Relaxed structures from a DFT study of a free-standing (101) film of 6 cation layers cut from polar orthorhombic (Pca21) HfO2; polar axis c, bare

They can include metastable forms, forms that only their symmetry keeps from distorting, and reference structures, such as a clean host or a free molecule. Many lattices were held, and may come from another functional. Learned potentials proposed many of the starting structures, and made any amorphous part.

A film (12 Hf and 24 O atoms), relaxed in r2SCAN+rVV10:
36
Lattice="5.0147 0 0 0 7.2581 0 0 0 24.6" pbc="T T F"
O 1.656 2.034 6.996
O 2.503 5.592 7.543
Hf 1.262 3.883 7.738
Hf 1.521 0.21 7.877
O 4.392 3.452 8.197
O 0.173 5.965 8.171
O 2.859 0.27 9.357
O 0.505 1.105 9.356
Hf 3.667 5.463 9.386
O 2.146 3.661 9.461
Hf 3.946 2.235 9.843
O 4.537 4.058 10.597
O 2.249 5.585 11.14
O 4.591 6.543 11.124
Hf 1.33 0.245 11.191
O 2.57 2.004 11.338
Hf 1.344 3.736 11.524
O 0.101 1.955 11.763
Hf 3.688 5.728 12.922
O 2.317 0.136 12.983
O 2.724 3.726 13.118
O 0.377 4.632 13.084
Hf 3.634 1.742 13.29
O 4.749 0.086 13.804
Hf 1.364 3.833 14.837
O 2.724 5.586 14.808
O 2.295 1.816 14.927
O 4.655 2.701 14.856
Hf 1.335 7.24 15.326
O 0.311 5.44 15.694
Hf 3.751 2.059 16.638
O 2.29 3.768 16.577
O 0.271 0.835 16.706
Hf 3.633 5.283 16.712
O 2.807 7.17 16.882
O 4.465 3.622 17.604

A film (12 Hf and 24 O atoms), relaxed in r2SCAN+rVV10:
36
Lattice="5.0147 0 0 0 7.2581 0 0 0 25.1" pbc="T T F"
O 1.814 6.179 6.982
O 0.242 2.731 7.73
O 2.704 1.722 7.818
Hf 1.168 0.502 7.987
Hf 1.085 4.576 7.994
O 4.766 6.06 8.232
O 2.75 4.403 9.042
Hf 3.761 2.557 9.203
O 2.154 7.094 9.686
O 4.833 0.865 9.752
O 0.118 4.15 10.004
Hf 3.858 6.002 9.986
O 2.362 2.38 10.835
Hf 1.28 0.646 11.384
O 0.07 6.274 11.647
Hf 1.27 3.923 11.719
O 2.735 5.291 11.655
O 0.164 2.119 12.251
O 2.67 0.352 12.852
O 0.231 4.443 13.444
Hf 3.775 5.805 13.382
O 2.583 3.463 13.456
Hf 3.787 1.825 13.718
O 4.866 0.091 14.27
Hf 1.351 3.732 15.116
O 2.627 5.583 15.1
O 2.325 1.611 15.347
O 4.663 2.636 15.413
Hf 1.253 7.177 15.898
O 0.243 5.33 16.06
O 2.261 3.673 16.869
Hf 3.677 1.974 17.114
Hf 3.593 5.159 17.107
O 0.196 0.75 17.285
O 2.748 7.002 17.372
O 4.323 3.553 18.118
